Relaxed structures from a DFT study of a free-standing 0.87 nm diameter [100] nanowire of Au (Fm-3m); 14 atoms per repeat

They can include metastable forms, forms that only their symmetry keeps from distorting, and reference structures, such as a clean host or a free molecule. Many lattices were held, and may come from another functional.

A wire (14 Au atoms), relaxed in PBEsol:
14
Lattice="4.1272 0 0 0 19.2 0 0 -9.6 16.6277" pbc="T F F"
Au 0.001 3.329 5.229
Au 0 6.449 5.442
Au 2.064 4.898 6.13
Au 2.063 2.139 6.613
Au 2.063 7.677 6.674
Au 0 3.942 7.893
Au 4.127 1.198 8.137
Au 4.126 6.984 8.223
Au 2.062 5.219 9.173
Au 2.064 2.384 9.464
Au 2.062 7.881 9.794
Au 4.126 3.642 10.726
Au 4.126 6.492 10.98
Au 2.063 4.965 11.916

A wire (14 Au atoms), relaxed in PBEsol:
14
Lattice="4.1272 0 0 0 19.2 0 0 -9.6 16.6277" pbc="T F F"
Au 0 3.283 5.228
Au 0 6.435 5.461
Au 2.063 4.868 6.085
Au 2.064 2.12 6.619
Au 2.063 7.653 6.679
Au 0 3.961 7.876
Au 0 1.208 8.149
Au 0 7.03 8.245
Au 2.063 5.237 9.153
Au 2.064 2.405 9.458
Au 2.063 7.886 9.831
Au 0 3.656 10.709
Au 0 6.495 10.995
Au 2.064 4.964 11.906

A wire (14 Au atoms), relaxed in r2SCAN:
14
Lattice="4.1272 0 0 0 19.2 0 0 -9.6 16.6277" pbc="T F F"
Au 0.001 2.792 5.068
Au 2.064 4.497 5.515
Au 0 6.207 5.717
Au 2.065 1.731 6.467
Au 2.063 7.402 6.907
Au 0 4.103 7.637
Au 0.001 1.234 8.155
Au 4.127 7.599 8.618
Au 2.063 5.477 9.008
Au 2.064 2.626 9.231
Au 2.062 8.045 10.323
Au 4.127 3.882 10.487
Au 4.126 6.646 11.382
Au 2.063 4.958 11.879
